Relaxed structures: R-3m CuFeO2(11-20) on P63mc BeO(10-10)

1 cell of CuFeO2(11-20) on 5 of BeO(10-10), with [1-100] along [1-21-3]; the film is strained by +0.2% and −1.9% in the plane and +1.8% along its normal. The learned potential PET-MAD placed the film on the substrate, for up to three pairs of terminations. DFT then relaxed up to 6 Å on each side of the interface, with the rest of the substrate held and the rest of the film rigid, and the same atoms of each slab alone.

The interface (70 Be, 30 Cu, 30 Fe and 130 O atoms), relaxed in r2SCAN+rVV10:
260
Lattice="2.6887 4.3662 0 -10.7548 4.3662 0 0 0 51.2" pbc="T T F"
O -5.379 2.743 6.863
O -2.69 2.743 6.863
O -0.001 2.743 6.863
O -8.067 7.109 6.863
O -5.379 7.109 6.863
Be -8.068 4.226 7.086
Be -5.379 4.226 7.086
Be -2.69 4.226 7.086
Be -0.002 4.226 7.086
Be -8.068 8.592 7.086
Be -4.034 2.197 7.497
Be -1.345 2.197 7.497
Be 1.344 2.197 7.497
Be -6.723 6.563 7.497
Be -4.034 6.563 7.497
O -9.412 4.905 7.563
O -6.724 4.905 7.563
O -4.035 4.905 7.563
O -1.346 4.905 7.563
O 1.342 4.905 7.563
O -4.034 2.722 9.156
O -1.345 2.722 9.156
O 1.343 2.722 9.156
Be -9.41 4.351 9.187
Be -6.722 4.351 9.187
Be -4.033 4.351 9.187
Be -1.344 4.351 9.187
Be 1.344 4.351 9.187
O -6.723 7.088 9.156
O -4.034 7.088 9.156
O 0 0.537 9.914
Be -5.378 2.193 9.908
Be -2.689 2.193 9.908
Be -0.001 2.193 9.908
O -8.066 4.903 9.914
O -5.377 4.903 9.914
O -2.689 4.903 9.914
O 0 4.903 9.914
Be -8.066 6.559 9.908
Be -5.378 6.559 9.908
Be 0 0 11.469
O -5.377 2.716 11.469
O -2.689 2.716 11.469
O 0 2.716 11.469
Be -8.066 4.366 11.469
Be -5.377 4.366 11.469
Be -2.689 4.366 11.469
Be 0 4.366 11.469
O -8.066 7.082 11.469
O -5.377 7.082 11.469
Be -4.033 2.183 12.245
Be -1.344 2.183 12.245
Be 1.344 2.183 12.245
O -9.41 4.899 12.245
O -6.722 4.899 12.245
O -4.033 4.899 12.245
O -1.344 4.899 12.245
O 1.344 4.899 12.245
Be -6.722 6.549 12.245
Be -4.033 6.549 12.245
O -4.033 2.716 13.797
O -1.344 2.716 13.797
O 1.344 2.716 13.797
Be -9.41 4.366 13.797
Be -6.722 4.366 13.797
Be -4.033 4.366 13.797
Be -1.344 4.366 13.797
Be 1.344 4.366 13.797
O -6.722 7.082 13.797
O -4.033 7.082 13.797
O 0 0.533 14.573
Be -5.377 2.183 14.573
Be -2.689 2.183 14.573
Be 0 2.183 14.573
O -8.066 4.899 14.573
O -5.377 4.899 14.573
O -2.689 4.899 14.573
O 0 4.899 14.573
Be -8.066 6.549 14.573
Be -5.377 6.549 14.573
Be 0 0 16.126
O -5.377 2.716 16.126
O -2.689 2.716 16.126
O 0 2.716 16.126
Be -8.066 4.366 16.126
Be -5.377 4.366 16.126
Be -2.689 4.366 16.126
Be 0 4.366 16.126
O -8.066 7.082 16.126
O -5.377 7.082 16.126
Be -4.033 2.183 16.902
Be -1.344 2.183 16.902
Be 1.344 2.183 16.902
O -9.41 4.899 16.902
O -6.722 4.899 16.902
O -4.033 4.899 16.902
O -1.344 4.899 16.902
O 1.344 4.899 16.902
Be -6.722 6.549 16.902
Be -4.033 6.549 16.902
O 1.34 2.73 18.438
Be -9.412 4.367 18.442
O -4.036 2.726 18.453
O -1.35 2.715 18.452
Be -6.717 4.371 18.46
Be -4.035 4.386 18.459
Be -1.351 4.374 18.461
Be 1.34 4.38 18.464
O -6.721 7.085 18.45
O -4.033 7.084 18.486
O 0.012 0.553 19.211
Be -5.355 2.194 19.249
Be -2.718 2.174 19.202
Be 0.009 2.182 19.163
O -8.088 4.903 19.179
O -5.369 4.909 19.199
O -2.681 4.913 19.224
O -0.017 4.896 19.235
Be -8.059 6.541 19.186
Be -5.4 6.539 19.239
O -8.109 7.107 20.715
O -2.677 2.71 20.761
O 0 2.72 20.805
Be -10.742 4.367 20.817
Be -8.038 4.4 20.762
Be -5.398 4.41 20.838
Be -2.725 4.397 20.803
O -5.348 2.732 20.864
Be -0.015 4.381 20.863
O -5.4 7.124 20.875
Be -1.346 2.03 21.206
Be -9.397 6.452 21.317
Be -4.032 6.463 21.312
O -6.746 4.98 21.368
O -1.327 0.557 21.461
O -4.044 4.963 21.494
O -9.377 4.934 21.566
O -1.397 4.875 21.604
Be -6.857 6.498 21.596
Be -3.951 2.168 21.696
O -7.338 7.096 23.134
O -3.513 2.753 23.189
Fe -1.76 3.894 23.429
Cu 1.765 3.637 23.53
Fe -8.518 3.939 23.477
Cu -5.061 3.693 23.69
O 0.085 4.333 23.761
O -6.721 4.384 23.793
Fe -3.093 1.528 24.801
O -2.302 5.101 24.799
Cu 0.172 1.687 24.941
O -1.431 2.522 24.881
O -9.027 5.15 24.858
Fe -7.118 5.943 24.851
Cu -3.847 6.033 24.939
O -5.435 6.906 24.964
O -3.676 2.897 26.328
O -7.706 7.288 26.34
Fe -8.602 3.829 26.435
Cu -5.245 3.814 26.408
Fe -1.903 3.814 26.408
Cu 1.467 3.817 26.404
O -6.816 4.737 26.503
O -0.114 4.72 26.474
Fe -3.294 1.675 27.895
Cu 0.077 1.659 27.884
O -1.496 2.548 27.906
O -9.102 5.144 27.878
O -2.382 5.132 27.86
Cu -3.953 6.021 27.887
Fe -7.327 6.053 27.91
O -5.522 6.918 27.926
O -3.654 3.07 29.418
Fe -8.666 3.861 29.418
Cu -5.304 3.868 29.418
Fe -1.945 3.861 29.418
Cu 1.418 3.867 29.418
O -6.958 4.656 29.418
O -0.237 4.656 29.418
O -7.687 7.436 29.418
Fe -3.289 1.678 30.946
Cu 0.074 1.684 30.945
O -1.581 2.473 30.946
O -9.031 5.253 30.945
O -2.309 5.253 30.945
Fe -7.322 6.044 30.946
Cu -3.959 6.051 30.945
O -5.614 6.839 30.946
O -3.654 3.07 32.474
Fe -8.666 3.861 32.474
Cu -5.304 3.868 32.474
Fe -1.945 3.861 32.474
Cu 1.418 3.867 32.474
O -6.958 4.656 32.474
O -0.237 4.656 32.474
O -7.687 7.436 32.474
Fe -3.289 1.678 34.002
Cu 0.074 1.684 34.002
O -1.581 2.473 34.002
O -9.031 5.253 34.002
O -2.309 5.253 34.002
Fe -7.322 6.044 34.002
Cu -3.959 6.051 34.002
O -5.614 6.839 34.002
O -3.654 3.07 35.529
Fe -8.666 3.861 35.53
Cu -5.304 3.868 35.529
Fe -1.945 3.861 35.53
Cu 1.418 3.867 35.529
O -6.958 4.656 35.53
O -0.237 4.656 35.53
O -7.687 7.436 35.529
Fe -3.289 1.678 37.058
Cu 0.074 1.684 37.057
O -1.581 2.473 37.058
O -9.031 5.253 37.057
O -2.309 5.253 37.057
Fe -7.322 6.044 37.058
Cu -3.959 6.051 37.057
O -5.614 6.839 37.058
O -3.654 3.07 38.586
Fe -8.666 3.861 38.586
Cu -5.304 3.868 38.586
Fe -1.945 3.861 38.586
Cu 1.418 3.867 38.586
O -6.958 4.656 38.586
O -0.237 4.656 38.586
O -7.687 7.436 38.586
Cu 0.071 1.68 40.048
O -1.546 2.577 40.039
O -9.069 5.148 40.037
O -2.347 5.148 40.038
Cu -3.963 6.046 40.047
O -5.579 6.943 40.04
Fe -3.292 1.68 40.07
Fe -7.325 6.046 40.07
O -3.689 2.946 41.54
Fe -8.669 3.864 41.487
Cu -5.305 3.866 41.532
Fe -1.947 3.863 41.487
Cu 1.416 3.865 41.532
O -6.924 4.78 41.54
O -0.203 4.78 41.541
O -7.722 7.313 41.54
Cu 0.069 1.68 42.886
Cu -3.965 6.045 42.886
O -1.544 2.547 42.966
O -9.072 5.178 42.964
O -2.351 5.179 42.964
O -5.578 6.913 42.966
Fe -3.293 1.68 43.127
Fe -7.326 6.046 43.126
Fe -8.669 3.862 44.302
Fe -1.948 3.862 44.303
Cu -5.308 3.866 44.367
Cu 1.414 3.865 44.367
O -3.607 3.088 44.496
O -7.012 4.641 44.498
O -0.289 4.639 44.498
O -7.64 7.453 44.496

The strained slab of R-3m CuFeO2(11-20) alone (30 Cu, 30 Fe and 60 O atoms), relaxed in r2SCAN+rVV10:
120
Lattice="2.6887 4.3662 0 -10.7548 4.3662 0 0 0 34.56" pbc="T T F"
O -3.639 3.115 6.721
O -6.957 4.609 6.721
O -0.235 4.609 6.72
O -7.673 7.482 6.722
Fe -8.659 3.862 6.872
Cu -5.298 3.863 6.888
Fe -1.937 3.862 6.872
Cu 1.424 3.863 6.888
Fe -3.281 1.679 8.071
Fe -7.314 6.045 8.071
O -1.493 2.55 8.24
O -9.103 5.174 8.241
O -2.381 5.174 8.241
O -5.526 6.916 8.24
Cu 0.079 1.679 8.342
Cu -3.954 6.045 8.342
O -3.723 2.953 9.7
Cu -5.296 3.862 9.694
Cu 1.426 3.862 9.694
O -6.869 4.771 9.699
O -0.148 4.771 9.699
O -7.756 7.319 9.7
Fe -8.657 3.862 9.754
Fe -1.935 3.862 9.754
Fe -3.28 1.679 11.187
Cu 0.081 1.677 11.213
O -1.491 2.559 11.204
O -9.101 5.163 11.205
O -2.379 5.163 11.205
Fe -7.313 6.045 11.187
Cu -3.952 6.044 11.213
O -5.524 6.925 11.204
O -3.643 3.069 12.696
Fe -8.655 3.86 12.696
Cu -5.293 3.866 12.696
Fe -1.934 3.86 12.696
Cu 1.429 3.866 12.696
O -6.947 4.654 12.696
O -0.226 4.654 12.696
O -7.676 7.435 12.696
Fe -3.278 1.677 14.224
Cu 0.085 1.683 14.224
O -1.57 2.471 14.224
O -9.02 5.252 14.224
O -2.298 5.252 14.224
Fe -7.311 6.043 14.224
Cu -3.948 6.049 14.224
O -5.603 6.838 14.224
O -3.643 3.069 15.752
Fe -8.655 3.86 15.752
Cu -5.293 3.866 15.752
Fe -1.934 3.86 15.752
Cu 1.429 3.866 15.752
O -6.947 4.654 15.752
O -0.226 4.654 15.752
O -7.676 7.435 15.752
Fe -3.278 1.677 17.28
Cu 0.085 1.683 17.28
O -1.57 2.471 17.28
O -9.02 5.252 17.28
O -2.298 5.252 17.28
Fe -7.311 6.043 17.28
Cu -3.948 6.049 17.28
O -5.603 6.838 17.28
O -3.643 3.069 18.808
Fe -8.655 3.86 18.808
Cu -5.293 3.866 18.808
Fe -1.934 3.86 18.808
Cu 1.429 3.866 18.808
O -6.947 4.654 18.808
O -0.226 4.654 18.808
O -7.676 7.435 18.808
Fe -3.278 1.677 20.336
Cu 0.085 1.683 20.336
O -1.57 2.471 20.336
O -9.02 5.252 20.336
O -2.298 5.252 20.336
Fe -7.311 6.043 20.336
Cu -3.948 6.049 20.336
O -5.603 6.838 20.336
O -3.643 3.069 21.864
Fe -8.655 3.86 21.864
Cu -5.293 3.866 21.864
Fe -1.934 3.86 21.864
Cu 1.429 3.866 21.864
O -6.947 4.654 21.864
O -0.226 4.654 21.864
O -7.676 7.435 21.864
Fe -3.281 1.678 23.348
Cu 0.082 1.679 23.326
O -1.535 2.576 23.318
O -9.058 5.146 23.316
O -2.336 5.146 23.316
Fe -7.314 6.045 23.348
Cu -3.952 6.044 23.326
O -5.568 6.942 23.318
O -3.678 2.945 24.818
Fe -8.658 3.862 24.766
Cu -5.294 3.864 24.81
Fe -1.936 3.862 24.766
Cu 1.427 3.864 24.81
O -6.913 4.779 24.819
O -0.192 4.779 24.819
O -7.711 7.311 24.818
Cu 0.08 1.679 26.164
O -1.534 2.546 26.244
O -9.062 5.177 26.242
O -2.34 5.177 26.242
Cu -3.954 6.044 26.164
O -5.567 6.912 26.244
Fe -3.282 1.678 26.405
Fe -7.315 6.045 26.404
Fe -8.658 3.861 27.581
Cu -5.297 3.865 27.645
Fe -1.937 3.861 27.581
Cu 1.425 3.864 27.645
O -3.597 3.087 27.774
O -7.001 4.639 27.776
O -0.279 4.638 27.776
O -7.629 7.452 27.774
